Relaxed structures from a DFT study of Mg on Ga's site at the coherent twin boundary on (111) in GaAs (F-43m); a rotation twin

They can include metastable forms, forms that only their symmetry keeps from distorting, and reference structures, such as a clean host or a free molecule. Many lattices were held, and may come from another functional. Learned potentials proposed many of the starting structures, and made any amorphous part.

A periodic cell with the fault and a point defect at one site (120 As, 119 Ga and 1 Mg atoms, charge -1), relaxed in r2SCAN:
240
Lattice="12.0318 -6.9465 0 0 13.8931 0 0 0 32.7749" pbc="T T T"
As 6.017 -3.474 2.442
As 10.027 -3.474 2.443
As 0 0 2.443
As 4.01 -0.001 2.442
As 8.021 0 2.434
As 2.005 3.473 2.442
As 6.015 3.473 2.441
As 10.027 3.474 2.443
As 0 6.947 2.442
As 4.011 6.947 2.434
As 8.022 6.946 2.443
As 2.005 10.42 2.443
Ga 8.022 -4.631 3.265
Ga 2.005 -1.157 3.269
Ga 6.019 -1.157 3.259
Ga 10.025 -1.156 3.259
Ga 0.001 2.314 3.269
Ga 4.01 2.315 3.265
Ga 8.021 2.313 3.259
Ga 2.008 5.79 3.259
Ga 6.014 5.79 3.259
Ga 10.028 5.789 3.269
Ga 0.001 9.263 3.266
Ga 4.011 9.26 3.259
As 8.024 -4.633 5.715
As 2.008 -1.159 5.717
As 6.023 -1.157 5.706
As 10.023 -1.153 5.706
As 0.001 2.317 5.717
As 4.009 2.314 5.714
As 8.019 2.31 5.706
As 2.009 5.793 5.706
As 6.01 5.789 5.706
As 10.026 5.788 5.717
As 0 9.264 5.715
As 4.013 9.256 5.706
Ga 4.022 -2.322 6.526
Ga 8.025 -2.317 6.542
Ga 6.015 1.156 6.542
Ga 10.027 1.161 6.542
Ga 0.001 4.643 6.526
Ga 4.009 4.63 6.542
Ga 8.012 4.625 6.526
Ga 2.006 8.107 6.542
Ga 6.019 8.103 6.542
Ga 10.028 -5.789 6.554
Ga 2.006 1.157 6.554
Ga 0.001 11.578 6.554
As 10.036 -5.794 9.014
As 4.028 -2.326 8.981
As 8.029 -2.319 9.006
As 1.998 1.153 9.015
As 6.01 1.152 9.005
As 10.024 1.165 9.006
As 4.003 4.629 9.005
As 8.004 4.621 8.98
As 0 4.65 8.98
As 2.006 8.112 9.006
As 6.022 8.099 9.005
As 0 11.587 9.015
Ga 8.031 -4.637 9.832
Ga 2.036 -1.176 9.835
Ga 6.021 -1.165 9.826
Ga 10.029 -1.15 9.826
Ga 4.001 2.31 9.832
Ga 8.012 2.315 9.826
Ga 0 2.351 9.836
Ga 2.001 5.796 9.826
Ga 6.011 5.781 9.826
Ga 9.996 5.771 9.835
Ga -0.001 9.272 9.832
Ga 4.019 9.26 9.826
As 8.035 -4.639 12.284
As 2.07 -1.195 12.252
As 6.039 -1.168 12.279
As 10.022 -1.134 12.279
As 3.997 2.307 12.284
As 8.001 2.299 12.278
As 0.001 2.389 12.253
As 2.008 5.814 12.279
As 5.992 5.781 12.278
As 9.964 5.752 12.252
As 4.03 9.246 12.279
As 0 9.278 12.284
Ga 6.03 -3.483 13.088
Ga 10.046 -3.45 13.075
Mg 0.001 -0.001 13.1
Ga 4.022 -0.029 13.075
Ga 8.021 -0.001 13.092
Ga 1.986 3.498 13.075
Ga 6.002 3.465 13.088
Ga 9.995 3.478 13.074
Ga 4.011 6.946 13.092
Ga 8.011 6.917 13.074
Ga -0.001 6.963 13.089
Ga 2.036 10.424 13.075
As 10.029 -3.482 15.545
As 4.002 0.002 15.546
As 2.003 3.465 15.546
As 10.032 3.48 15.545
As 8.031 6.95 15.545
As 1.999 10.426 15.545
As 6.017 -3.473 15.55
As 0 0 15.639
As 8.02 -0.001 15.554
As 12.03 0.001 15.551
As 6.015 3.473 15.55
As 4.01 6.948 15.554
Ga 10.042 -5.797 16.397
Ga 4.006 -2.314 16.359
Ga 8.029 -2.321 16.361
Ga 1.989 1.149 16.397
Ga 6.007 1.154 16.361
Ga 10.026 1.167 16.361
Ga 0 4.626 16.358
Ga 4.003 4.626 16.36
Ga 8.025 4.634 16.358
Ga 2.003 8.114 16.361
Ga 6.024 8.1 16.361
Ga 0 11.594 16.398
As 4.008 -2.315 18.824
As 8.018 -2.317 18.826
As 6.017 1.159 18.826
As 10.027 1.155 18.826
As -0.001 4.629 18.823
As 4.013 4.631 18.825
As 8.023 4.632 18.823
As 2.002 8.102 18.826
As 6.014 8.107 18.826
As 10.011 -5.779 18.853
As 2.022 1.167 18.853
As 0 11.56 18.853
Ga 2.003 -1.157 19.646
Ga 6.013 -1.157 19.639
Ga 10.025 -1.161 19.639
Ga 0 2.313 19.646
Ga 8.022 2.317 19.638
Ga 2.005 5.786 19.639
Ga 6.017 5.79 19.638
Ga 10.027 5.789 19.646
Ga 4.007 9.263 19.639
Ga 8.012 -4.627 19.659
Ga 4.019 2.321 19.658
Ga 12.03 2.305 19.658
As 8.013 -4.627 22.114
As 2.006 -1.159 22.105
As 6.015 -1.158 22.1
As 10.025 -1.159 22.1
As -0.001 2.317 22.105
As 4.017 2.319 22.113
As 8.021 2.315 22.1
As 2.005 5.788 22.1
As 6.016 5.79 22.1
As 10.024 5.788 22.105
As -0.001 9.254 22.113
As 4.009 9.262 22.1
Ga 6.009 -3.471 22.93
Ga 10.025 -3.473 22.926
Ga -0.001 0 22.924
Ga 4.011 0 22.926
Ga 8.02 0 22.922
Ga 12.03 -0.007 22.93
Ga 2.006 3.473 22.925
Ga 6.02 3.476 22.929
Ga 10.025 3.472 22.926
Ga 4.009 6.946 22.922
Ga 8.019 6.947 22.926
Ga 2.004 10.418 22.926
As 6.012 -3.472 25.4
As 10.025 -3.473 25.398
As 0 0 25.396
As 4.011 0 25.397
As 8.021 0 25.396
As 2.005 3.474 25.397
As 6.018 3.475 25.399
As 10.026 3.473 25.397
As -0.001 6.943 25.4
As 4.01 6.946 25.395
As 8.02 6.947 25.397
As 2.005 10.419 25.398
Ga 8.02 -4.63 26.216
Ga 2.005 -1.158 26.216
Ga 6.016 -1.157 26.218
Ga 10.025 -1.158 26.218
Ga 0 2.316 26.216
Ga 4.012 2.316 26.215
Ga 8.022 2.315 26.218
Ga 2.006 5.788 26.218
Ga 6.016 5.79 26.218
Ga 10.026 5.789 26.216
Ga 0 9.261 26.216
Ga 4.009 9.261 26.218
As 8.021 -4.632 28.67
As 2.005 -1.158 28.671
As 6.016 -1.158 28.672
As 10.026 -1.158 28.672
As 0 2.315 28.671
As 4.01 2.315 28.669
As 8.021 2.315 28.672
As 2.005 5.789 28.672
As 6.015 5.789 28.672
As 10.026 5.789 28.671
As -0.001 9.262 28.67
As 4.01 9.261 28.672
Ga 10.027 -5.789 29.489
Ga 4.011 -2.315 29.49
Ga 8.021 -2.317 29.49
Ga 2.005 1.158 29.489
Ga 6.015 1.158 29.489
Ga 10.027 1.158 29.49
Ga 0 4.631 29.49
Ga 4.01 4.63 29.489
Ga 8.021 4.631 29.49
Ga 2.004 8.105 29.49
Ga 6.017 8.104 29.49
Ga 0 11.578 29.49
As 10.027 -5.789 31.944
As 4.011 -2.316 31.944
As 8.021 -2.317 31.943
As 2.005 1.157 31.943
As 6.015 1.158 31.943
As 10.027 1.158 31.943
As 0 4.631 31.944
As 4.01 4.63 31.943
As 8.021 4.631 31.944
As 2.004 8.105 31.943
As 6.017 8.104 31.943
As 0 11.578 31.944
Ga 6.016 -3.473 32.765
Ga 10.027 -3.474 32.765
Ga 0 0 32.766
Ga 4.01 0 32.765
Ga 8.021 0 32.759
Ga 2.005 3.473 32.765
Ga 6.015 3.473 32.764
Ga 10.027 3.474 32.765
Ga 0 6.947 32.765
Ga 4.011 6.946 32.759
Ga 8.022 6.946 32.765
Ga 2.005 10.42 32.765

A periodic cell with the fault and a point defect at one site (120 As, 119 Ga and 1 Mg atoms, charge -1), relaxed in r2SCAN:
240
Lattice="12.0318 -6.9465 0 0 13.8931 0 0 0 32.7749" pbc="T T T"
As 6.015 -3.471 2.436
As 10.034 -3.479 2.431
As 4.003 -0.001 2.432
As 8.022 0.001 2.441
As 1.999 3.468 2.432
As 6.019 3.476 2.437
As 10.03 3.483 2.432
As 0.001 6.946 2.436
As 4.011 6.948 2.441
As 8.031 6.945 2.431
As 2.004 10.43 2.432
As 0.001 0.001 2.524
Ga 8.026 -4.632 3.244
Ga 6.009 -1.152 3.247
Ga 10.028 -1.166 3.247
Ga 4.008 2.315 3.244
Ga 8.03 2.322 3.247
Ga 2.006 5.781 3.247
Ga 6.025 5.795 3.247
Ga 0.001 9.267 3.244
Ga 4.004 9.269 3.246
Ga 1.992 -1.147 3.283
Ga 0.001 2.299 3.283
Ga 10.043 5.799 3.283
As 8.023 -4.631 5.708
As 2.021 -1.165 5.737
As 6.017 -1.159 5.71
As 10.029 -1.156 5.71
As 0.001 2.334 5.737
As 4.011 2.316 5.708
As 8.02 2.317 5.71
As 2.005 5.791 5.71
As 6.017 5.788 5.71
As 10.013 5.781 5.737
As 0.001 9.265 5.708
As 4.013 9.264 5.71
Ga 10.028 -5.788 6.536
Ga 4.021 -2.319 6.548
Ga 8.024 -2.314 6.528
Ga 2.006 1.159 6.536
Ga 6.017 1.157 6.528
Ga 10.027 1.16 6.528
Ga 0.001 4.642 6.548
Ga 4.01 4.632 6.528
Ga 8.014 4.627 6.548
Ga 2.007 8.107 6.528
Ga 6.018 8.104 6.528
Ga 0.001 11.58 6.536
As 10.025 -5.788 9.01
As 4.016 -2.318 9.018
As 8.022 -2.315 9.004
As 2.007 1.159 9.01
As 6.016 1.157 9.004
As 10.026 1.159 9.004
As 0 4.637 9.018
As 4.01 4.631 9.004
As 8.016 4.628 9.018
As 2.006 8.105 9.004
As 6.016 8.104 9.004
As 0 11.576 9.011
Ga 8.02 -4.63 9.825
Ga 2.006 -1.158 9.826
Ga 6.02 -1.157 9.828
Ga 10.024 -1.155 9.828
Ga 0 2.316 9.826
Ga 4.012 2.316 9.825
Ga 8.02 2.312 9.828
Ga 2.008 5.792 9.828
Ga 6.012 5.79 9.828
Ga 10.026 5.788 9.826
Ga 0 9.261 9.825
Ga 4.012 9.259 9.828
As 8.02 -4.631 12.282
As 2.006 -1.159 12.283
As 6.017 -1.158 12.284
As 10.025 -1.158 12.284
As 0 2.315 12.283
As 4.012 2.315 12.282
As 8.021 2.313 12.284
As 2.007 5.789 12.283
As 6.015 5.789 12.284
As 10.027 5.788 12.283
As 0 9.26 12.282
As 4.011 9.26 12.284
Ga 6.015 -3.474 13.1
Ga 10.026 -3.474 13.099
Ga 0 -0.001 13.101
Ga 4.011 -0.001 13.099
Ga 8.021 -0.001 13.103
Ga 2.005 3.472 13.099
Ga 6.016 3.473 13.1
Ga 10.027 3.472 13.099
Ga 0 6.945 13.1
Ga 4.01 6.946 13.103
Ga 8.021 6.946 13.099
Ga 2.005 10.419 13.099
As 6.015 -3.474 15.556
As 10.026 -3.475 15.555
As 4.01 -0.001 15.556
As 8.021 -0.001 15.558
As 2.005 3.472 15.555
As 6.016 3.472 15.556
As 10.027 3.472 15.556
As 0 6.945 15.556
As 4.01 6.945 15.558
As 8.021 6.946 15.556
As 2.005 10.419 15.556
As 0 13.892 15.557
Ga 8.02 -2.317 16.375
Ga 2.005 1.157 16.376
Ga 6.015 1.157 16.375
Ga 10.027 1.156 16.375
Ga -0.001 4.629 16.375
Ga 4.01 4.629 16.375
Ga 8.021 4.63 16.375
Ga 2.004 8.103 16.375
Ga 6.016 8.103 16.375
Ga 10.026 8.103 16.376
Ga -0.001 11.576 16.376
Ga 4.01 11.576 16.376
As 10.026 -5.789 18.83
As 4.01 -2.316 18.83
As 8.02 -2.317 18.829
As 2.005 1.157 18.83
As 6.015 1.158 18.829
As 10.027 1.157 18.829
As 0 4.63 18.829
As 4.011 4.629 18.829
As 8.021 4.631 18.83
As 2.004 8.104 18.829
As 6.016 8.104 18.829
As 0 11.577 18.83
Ga 6.015 -1.158 19.648
Ga 10.025 -1.159 19.648
Ga 8.021 2.314 19.648
Ga 2.005 5.787 19.648
Ga 6.015 5.789 19.648
Ga 4.009 9.26 19.648
Ga 2.004 -1.158 19.651
Ga -0.001 2.314 19.651
Ga 4.01 2.315 19.652
Ga 10.026 5.788 19.651
Ga -0.001 9.261 19.652
Ga 8.02 9.261 19.652
As 8.02 -4.631 22.102
As 2.004 -1.158 22.102
As 6.016 -1.156 22.099
As 10.025 -1.159 22.098
As 0 2.314 22.101
As 4.011 2.315 22.102
As 8.023 2.314 22.099
As 2.007 5.787 22.098
As 6.016 5.79 22.099
As 10.027 5.789 22.102
As 0 9.261 22.102
As 4.009 9.261 22.099
Ga 6.012 -3.472 22.924
Ga 10.026 -3.474 22.929
Ga -0.001 0 22.934
Ga 4.01 -0.001 22.93
Ga 8.021 -0.001 22.93
Ga 2.004 3.473 22.929
Ga 6.019 3.475 22.924
Ga 10.025 3.473 22.93
Ga 0 6.942 22.924
Ga 4.01 6.946 22.93
Ga 8.021 6.945 22.93
Ga 2.005 10.42 22.93
As 6.007 -3.468 25.384
As 10.027 -3.476 25.392
As 0 0 25.398
As 4.008 0.001 25.393
As 8.021 0 25.394
As 2.005 3.471 25.392
As 6.025 3.478 25.385
As 10.029 3.475 25.393
As 0 6.936 25.384
As 4.011 6.947 25.394
As 8.024 6.948 25.393
As 2.004 10.421 25.392
Ga 8.011 -4.624 26.204
Ga 2.005 -1.157 26.23
Ga 6.013 -1.155 26.219
Ga 10.026 -1.162 26.218
Ga 0.001 2.315 26.23
Ga 4.022 2.322 26.204
Ga 8.026 2.317 26.219
Ga 2.007 5.785 26.218
Ga 6.02 5.792 26.219
Ga 10.028 5.79 26.23
Ga 0.001 9.25 26.204
Ga 4.007 9.264 26.219
As 8.005 -4.622 28.643
As 4.027 2.325 28.643
As 0 9.244 28.643
As 1.997 -1.153 28.676
As 6.01 -1.154 28.668
As 10.026 -1.164 28.668
As 0 2.306 28.676
As 8.027 2.319 28.668
As 2.005 5.782 28.668
As 6.022 5.793 28.668
As 10.035 5.794 28.676
As 4.004 9.266 28.668
Ga 9.997 -5.771 29.495
Ga 4.002 -2.31 29.494
Ga 8.014 -2.315 29.486
Ga 2.035 1.175 29.494
Ga 6.021 1.164 29.486
Ga 10.03 1.151 29.486
Ga 0 4.621 29.494
Ga 4.018 4.632 29.486
Ga 8.031 4.637 29.494
Ga 2.003 8.098 29.486
Ga 6.012 8.111 29.486
Ga 0 11.544 29.494
As 9.964 -5.752 31.914
As 3.997 -2.306 31.948
As 8.002 -2.299 31.94
As 10.023 1.133 31.94
As 2.068 1.195 31.913
As 6.04 1.167 31.94
As 0.001 4.615 31.947
As 4.031 4.647 31.94
As 8.036 4.64 31.948
As 2.01 8.08 31.94
As 5.992 8.114 31.94
As 0 11.506 31.913
Ga 6.002 -3.465 32.749
Ga 9.996 -3.477 32.736
Ga 4.022 0.031 32.736
Ga 10.047 3.45 32.736
Ga 2.037 3.469 32.737
Ga 6.031 3.482 32.75
Ga 0.001 6.931 32.75
Ga 8.011 6.977 32.736
Ga 1.986 10.396 32.736
Mg 0.001 0.001 32.761
Ga 8.022 0.001 32.755
Ga 4.011 6.947 32.755
